Relaxed surfaces of GeGaCu6 (P4/mmm)

Miller indices refer to the conventional cell with roughly a = 3.7 Å, c = 7.3 Å. A slab's termination, or an adsorbate's site, needn't be the most stable one. Unless it was free, the lattice is the bulk crystal's, which may come from another functional.

A (112) slab (24 Cu, 4 Ga and 4 Ge atoms), relaxed in RPBE:
32
Lattice="5.3064 0 0 0 9.1949 0 0 0 20.6425" pbc="T T F"
Ga 2.653 1.535 6.884
Ge 0 6.159 6.891
Cu 0 1.56 7.128
Cu 1.308 3.832 7.085
Cu 3.998 3.832 7.085
Cu 2.653 6.165 7.084
Cu 1.335 8.429 7.105
Cu 3.971 8.429 7.105
Ga 0 0.018 9.219
Cu 2.653 0.012 9.248
Cu 0 4.63 9.219
Ge 2.653 4.595 9.167
Cu 1.31 6.898 9.246
Cu 3.996 6.898 9.246
Cu 1.332 2.31 9.271
Cu 3.975 2.31 9.271
Cu 1.343 0.773 11.397
Cu 3.963 0.773 11.397
Cu 2.653 3.041 11.423
Cu 1.322 5.361 11.371
Cu 3.985 5.361 11.371
Cu 0 7.66 11.394
Ga 2.653 7.653 11.423
Ge 0 3.077 11.475
Cu 2.653 6.111 13.514
Cu 1.318 8.437 13.538
Cu 3.988 8.437 13.538
Cu 0 1.506 13.558
Cu 1.345 3.84 13.558
Cu 3.962 3.84 13.558
Ge 2.653 1.512 13.751
Ga 0 6.136 13.758

A (112) slab with H added as an adsorbate (48 Cu, 8 Ga, 8 Ge and 1 H atoms), relaxed in RPBE with the first 32 atoms held:
65
Lattice="-10.6129 0 0 -5.3064 -9.1949 0 0 0 20.6425" pbc="T T F"
Ga -13.266 -7.66 5.634
Ga -7.96 -7.66 5.634
Ge -10.613 -3.036 5.641
Ge -5.306 -3.036 5.641
Cu -11.921 -5.363 5.835
Cu -9.304 -5.363 5.835
Cu -6.615 -5.363 5.835
Cu -3.998 -5.363 5.835
Cu -7.96 -3.03 5.834
Cu -2.653 -3.03 5.834
Cu -10.613 -7.635 5.878
Cu -5.306 -7.635 5.878
Cu -9.278 -0.766 5.855
Cu -6.642 -0.766 5.855
Cu -3.971 -0.766 5.855
Cu -1.335 -0.766 5.855
Ge -13.266 -4.6 7.917
Ge -7.96 -4.6 7.917
Cu -13.266 -9.183 7.998
Ga -10.613 -9.176 7.969
Cu -7.96 -9.183 7.998
Ga -5.306 -9.176 7.969
Cu -11.945 -6.885 8.021
Cu -9.281 -6.885 8.021
Cu -6.638 -6.885 8.021
Cu -3.975 -6.885 8.021
Cu -10.613 -4.565 7.969
Cu -5.306 -4.565 7.969
Cu -11.923 -2.297 7.996
Cu -9.303 -2.297 7.996
Cu -6.617 -2.297 7.996
Cu -3.996 -2.297 7.996
Cu -14.581 -8.438 10.128
Cu -11.951 -8.438 10.128
Cu -9.273 -8.429 10.148
Cu -6.646 -8.429 10.148
Cu -9.287 -3.851 10.099
Cu -6.632 -3.851 10.099
Cu -11.935 -3.849 10.109
Cu -3.985 -3.849 10.109
Cu -10.614 -1.55 10.128
Cu -5.306 -1.55 10.128
Cu -13.266 -6.164 10.182
Cu -7.96 -6.161 10.174
Ge -10.645 -6.106 10.229
Ge -5.274 -6.106 10.229
Ga -7.96 -1.557 10.152
Ga -2.653 -1.583 10.183
Cu -7.96 -3.1 12.247
Cu -10.622 -7.696 12.303
Cu -5.298 -7.696 12.303
Cu -9.278 -5.373 12.294
Cu -6.641 -5.373 12.294
Cu -2.653 -3.092 12.324
Cu -9.29 -0.782 12.267
Cu -6.629 -0.782 12.267
Cu -3.984 -0.784 12.274
Cu -1.323 -0.784 12.274
Cu -11.956 -5.37 12.379
Cu -3.963 -5.37 12.379
Ge -13.266 -7.76 12.467
Ge -7.96 -7.707 12.488
Ga -10.568 -3.058 12.486
Ga -5.351 -3.058 12.486
H -2.653 -4.584 13.228

A (112) slab with H added as an adsorbate (48 Cu, 8 Ga, 8 Ge and 1 H atoms), relaxed in RPBE with the first 32 atoms held:
65
Lattice="-10.6129 0 0 -5.3064 -9.1949 0 0 0 20.6425" pbc="T T F"
Ga -13.266 -7.66 5.634
Ga -7.96 -7.66 5.634
Ge -10.613 -3.036 5.641
Ge -5.306 -3.036 5.641
Cu -11.921 -5.363 5.835
Cu -9.304 -5.363 5.835
Cu -6.615 -5.363 5.835
Cu -3.998 -5.363 5.835
Cu -7.96 -3.03 5.834
Cu -2.653 -3.03 5.834
Cu -10.613 -7.635 5.878
Cu -5.306 -7.635 5.878
Cu -9.278 -0.766 5.855
Cu -6.642 -0.766 5.855
Cu -3.971 -0.766 5.855
Cu -1.335 -0.766 5.855
Ge -13.266 -4.6 7.917
Ge -7.96 -4.6 7.917
Cu -13.266 -9.183 7.998
Ga -10.613 -9.176 7.969
Cu -7.96 -9.183 7.998
Ga -5.306 -9.176 7.969
Cu -11.945 -6.885 8.021
Cu -9.281 -6.885 8.021
Cu -6.638 -6.885 8.021
Cu -3.975 -6.885 8.021
Cu -10.613 -4.565 7.969
Cu -5.306 -4.565 7.969
Cu -11.923 -2.297 7.996
Cu -9.303 -2.297 7.996
Cu -6.617 -2.297 7.996
Cu -3.996 -2.297 7.996
Cu -11.957 -8.431 10.12
Cu -9.269 -8.431 10.12
Ge -5.306 -6.117 10.109
Cu -6.624 -3.858 10.144
Cu -3.989 -3.858 10.144
Cu -11.934 -3.848 10.106
Cu -9.292 -3.848 10.106
Cu -10.613 -1.55 10.137
Cu -5.306 -1.545 10.119
Cu -14.594 -8.416 10.173
Cu -6.632 -8.416 10.173
Cu -13.282 -6.157 10.209
Cu -7.943 -6.157 10.209
Ge -10.613 -6.116 10.202
Ga -7.965 -1.555 10.156
Ga -2.648 -1.555 10.156
Cu -10.613 -7.706 12.289
Cu -11.954 -5.373 12.303
Cu -9.272 -5.373 12.303
Cu -6.635 -5.369 12.349
Cu -3.978 -5.369 12.349
Cu -7.964 -3.091 12.259
Cu -2.649 -3.091 12.259
Cu -9.29 -0.775 12.282
Cu -6.63 -0.782 12.265
Cu -3.983 -0.782 12.265
Cu -1.322 -0.775 12.282
Cu -5.306 -7.688 12.365
Ge -13.211 -7.736 12.456
Ge -8.015 -7.736 12.456
Ga -10.613 -3.076 12.518
Ga -5.306 -3.024 12.471
H -5.306 -6.134 13.186

A (112) slab with H added as an adsorbate (48 Cu, 8 Ga, 8 Ge and 1 H atoms), relaxed in RPBE with the first 32 atoms held:
65
Lattice="-10.6129 0 0 -5.3064 -9.1949 0 0 0 20.6425" pbc="T T F"
Ga -13.266 -7.66 5.634
Ga -7.96 -7.66 5.634
Ge -10.613 -3.036 5.641
Ge -5.306 -3.036 5.641
Cu -11.921 -5.363 5.835
Cu -9.304 -5.363 5.835
Cu -6.615 -5.363 5.835
Cu -3.998 -5.363 5.835
Cu -7.96 -3.03 5.834
Cu -2.653 -3.03 5.834
Cu -10.613 -7.635 5.878
Cu -5.306 -7.635 5.878
Cu -9.278 -0.766 5.855
Cu -6.642 -0.766 5.855
Cu -3.971 -0.766 5.855
Cu -1.335 -0.766 5.855
Ge -13.266 -4.6 7.917
Ge -7.96 -4.6 7.917
Cu -13.266 -9.183 7.998
Ga -10.613 -9.176 7.969
Cu -7.96 -9.183 7.998
Ga -5.306 -9.176 7.969
Cu -11.945 -6.885 8.021
Cu -9.281 -6.885 8.021
Cu -6.638 -6.885 8.021
Cu -3.975 -6.885 8.021
Cu -10.613 -4.565 7.969
Cu -5.306 -4.565 7.969
Cu -11.923 -2.297 7.996
Cu -9.303 -2.297 7.996
Cu -6.617 -2.297 7.996
Cu -3.996 -2.297 7.996
Cu -14.579 -8.434 10.137
Cu -11.953 -8.434 10.137
Cu -7.96 -6.165 10.145
Cu -9.287 -3.852 10.092
Cu -6.632 -3.852 10.092
Cu -11.942 -3.839 10.146
Cu -3.977 -3.839 10.146
Ga -2.653 -1.561 10.105
Cu -9.268 -8.456 10.175
Cu -6.652 -8.456 10.175
Cu -13.266 -6.166 10.16
Ge -10.611 -6.134 10.194
Ge -5.308 -6.134 10.194
Cu -10.628 -1.551 10.165
Ga -7.96 -1.556 10.154
Cu -5.291 -1.551 10.165
Cu -7.96 -3.092 12.247
Cu -10.611 -7.708 12.307
Cu -5.308 -7.708 12.307
Cu -11.955 -5.385 12.29
Cu -9.269 -5.375 12.28
Cu -6.651 -5.375 12.28
Cu -3.965 -5.385 12.29
Cu -2.653 -3.096 12.306
Cu -9.29 -0.781 12.277
Cu -6.63 -0.781 12.277
Cu -3.978 -0.791 12.333
Cu -1.329 -0.791 12.333
Ge -13.266 -7.712 12.497
Ge -7.96 -7.639 12.456
Ga -10.566 -3.111 12.469
Ga -5.353 -3.111 12.469
H -2.653 -1.579 13.168

A (112) slab with S added as an adsorbate (48 Cu, 8 Ga, 8 Ge and 1 S atoms), relaxed in RPBE with the first 32 atoms held:
65
Lattice="-10.6129 0 0 -5.3064 -9.1949 0 0 0 20.6425" pbc="T T F"
Ga -13.266 -7.66 5.634
Ga -7.96 -7.66 5.634
Ge -10.613 -3.036 5.641
Ge -5.306 -3.036 5.641
Cu -11.921 -5.363 5.835
Cu -9.304 -5.363 5.835
Cu -6.615 -5.363 5.835
Cu -3.998 -5.363 5.835
Cu -7.96 -3.03 5.834
Cu -2.653 -3.03 5.834
Cu -10.613 -7.635 5.878
Cu -5.306 -7.635 5.878
Cu -9.278 -0.766 5.855
Cu -6.642 -0.766 5.855
Cu -3.971 -0.766 5.855
Cu -1.335 -0.766 5.855
Ge -13.266 -4.6 7.917
Ge -7.96 -4.6 7.917
Cu -13.266 -9.183 7.998
Ga -10.613 -9.176 7.969
Cu -7.96 -9.183 7.998
Ga -5.306 -9.176 7.969
Cu -11.945 -6.885 8.021
Cu -9.281 -6.885 8.021
Cu -6.638 -6.885 8.021
Cu -3.975 -6.885 8.021
Cu -10.613 -4.565 7.969
Cu -5.306 -4.565 7.969
Cu -11.923 -2.297 7.996
Cu -9.303 -2.297 7.996
Cu -6.617 -2.297 7.996
Cu -3.996 -2.297 7.996
Cu -14.576 -8.419 10.14
Cu -11.957 -8.419 10.14
Cu -7.96 -6.14 10.13
Cu -9.282 -3.836 10.079
Cu -6.638 -3.836 10.079
Ga -7.96 -1.549 10.14
Cu -9.266 -8.453 10.189
Cu -6.653 -8.453 10.189
Cu -13.266 -6.152 10.156
Ge -10.603 -6.126 10.169
Ge -5.317 -6.126 10.169
Cu -11.938 -3.831 10.159
Cu -3.982 -3.831 10.159
Ga -2.653 -1.559 10.174
Cu -10.634 -1.533 10.172
Cu -5.286 -1.533 10.172
Cu -7.96 -3.077 12.244
Cu -10.625 -7.674 12.304
Cu -5.294 -7.674 12.304
Cu -11.939 -5.419 12.28
Cu -9.277 -5.351 12.274
Cu -6.643 -5.351 12.274
Cu -3.98 -5.419 12.28
Cu -2.653 -3.187 12.328
Cu -9.262 -0.755 12.272
Cu -6.657 -0.755 12.272
Ge -7.96 -7.597 12.41
Ga -10.557 -3.091 12.441
Ga -5.363 -3.091 12.441
Cu -4.041 -0.741 12.383
Cu -1.265 -0.741 12.383
Ge -13.266 -7.691 12.543
S -2.653 -1.619 13.955

A (112) slab with S added as an adsorbate (48 Cu, 8 Ga, 8 Ge and 1 S atoms), relaxed in RPBE with the first 32 atoms held:
65
Lattice="-10.6129 0 0 -5.3064 -9.1949 0 0 0 20.6425" pbc="T T F"
Ga -13.266 -7.66 5.634
Ga -7.96 -7.66 5.634
Ge -10.613 -3.036 5.641
Ge -5.306 -3.036 5.641
Cu -11.921 -5.363 5.835
Cu -9.304 -5.363 5.835
Cu -6.615 -5.363 5.835
Cu -3.998 -5.363 5.835
Cu -7.96 -3.03 5.834
Cu -2.653 -3.03 5.834
Cu -10.613 -7.635 5.878
Cu -5.306 -7.635 5.878
Cu -9.278 -0.766 5.855
Cu -6.642 -0.766 5.855
Cu -3.971 -0.766 5.855
Cu -1.335 -0.766 5.855
Ge -13.266 -4.6 7.917
Ge -7.96 -4.6 7.917
Cu -13.266 -9.183 7.998
Ga -10.613 -9.176 7.969
Cu -7.96 -9.183 7.998
Ga -5.306 -9.176 7.969
Cu -11.945 -6.885 8.021
Cu -9.281 -6.885 8.021
Cu -6.638 -6.885 8.021
Cu -3.975 -6.885 8.021
Cu -10.613 -4.565 7.969
Cu -5.306 -4.565 7.969
Cu -11.923 -2.297 7.996
Cu -9.303 -2.297 7.996
Cu -6.617 -2.297 7.996
Cu -3.996 -2.297 7.996
Cu -14.581 -8.462 10.125
Cu -11.951 -8.462 10.125
Cu -9.273 -8.42 10.129
Cu -6.647 -8.42 10.129
Cu -11.938 -3.86 10.137
Cu -9.288 -3.858 10.1
Cu -6.631 -3.858 10.1
Cu -3.981 -3.86 10.137
Cu -10.619 -1.562 10.124
Cu -5.3 -1.562 10.124
Cu -13.266 -6.184 10.219
Cu -7.96 -6.163 10.153
Ge -10.659 -6.116 10.246
Ge -5.26 -6.116 10.246
Ga -7.96 -1.571 10.162
Ga -2.653 -1.578 10.174
Cu -10.622 -7.74 12.296
Cu -5.298 -7.74 12.296
Cu -9.249 -5.402 12.286
Cu -6.67 -5.402 12.286
Cu -7.96 -3.127 12.261
Cu -2.653 -2.991 12.318
Cu -9.291 -0.821 12.283
Cu -6.629 -0.821 12.283
Cu -4.008 -0.76 12.255
Cu -1.299 -0.76 12.255
Cu -11.872 -5.435 12.421
Cu -4.047 -5.435 12.421
Ge -13.266 -7.835 12.454
Ge -7.96 -7.72 12.489
Ga -10.54 -3.073 12.491
Ga -5.379 -3.073 12.491
S -2.653 -4.533 13.96

A (112) slab with S added as an adsorbate (48 Cu, 8 Ga, 8 Ge and 1 S atoms), relaxed in RPBE with the first 32 atoms held:
65
Lattice="-10.6129 0 0 -5.3064 -9.1949 0 0 0 20.6425" pbc="T T F"
Ga -13.266 -7.66 5.634
Ga -7.96 -7.66 5.634
Ge -10.613 -3.036 5.641
Ge -5.306 -3.036 5.641
Cu -11.921 -5.363 5.835
Cu -9.304 -5.363 5.835
Cu -6.615 -5.363 5.835
Cu -3.998 -5.363 5.835
Cu -7.96 -3.03 5.834
Cu -2.653 -3.03 5.834
Cu -10.613 -7.635 5.878
Cu -5.306 -7.635 5.878
Cu -9.278 -0.766 5.855
Cu -6.642 -0.766 5.855
Cu -3.971 -0.766 5.855
Cu -1.335 -0.766 5.855
Ge -13.266 -4.6 7.917
Ge -7.96 -4.6 7.917
Cu -13.266 -9.183 7.998
Ga -10.613 -9.176 7.969
Cu -7.96 -9.183 7.998
Ga -5.306 -9.176 7.969
Cu -11.945 -6.885 8.021
Cu -9.281 -6.885 8.021
Cu -6.638 -6.885 8.021
Cu -3.975 -6.885 8.021
Cu -10.613 -4.565 7.969
Cu -5.306 -4.565 7.969
Cu -11.923 -2.297 7.996
Cu -9.303 -2.297 7.996
Cu -6.617 -2.297 7.996
Cu -3.996 -2.297 7.996
Cu -14.579 -8.428 10.14
Cu -11.953 -8.435 10.125
Cu -9.272 -8.435 10.125
Cu -6.647 -8.428 10.14
Cu -11.937 -3.845 10.103
Cu -9.289 -3.845 10.103
Cu -5.306 -1.551 10.136
Cu -10.613 -1.546 10.138
Ga -7.967 -1.544 10.137
Ga -2.646 -1.544 10.137
Cu -13.288 -6.149 10.21
Ge -10.613 -6.126 10.154
Cu -7.938 -6.149 10.21
Ge -5.306 -6.101 10.17
Cu -6.613 -3.839 10.182
Cu -4 -3.839 10.182
Cu -8.011 -3.062 12.222
Cu -2.602 -3.062 12.222
Cu -5.306 -7.761 12.252
Cu -10.613 -7.696 12.278
Cu -11.901 -5.365 12.273
Cu -9.325 -5.365 12.273
Cu -9.293 -0.785 12.281
Cu -1.319 -0.785 12.281
Cu -6.653 -0.747 12.27
Cu -3.96 -0.747 12.27
Cu -6.762 -5.48 12.386
Cu -3.851 -5.48 12.386
Ge -13.216 -7.741 12.483
Ge -8.009 -7.741 12.483
Ga -10.613 -3.071 12.52
Ga -5.306 -2.836 12.644
S -5.306 -4.736 13.963
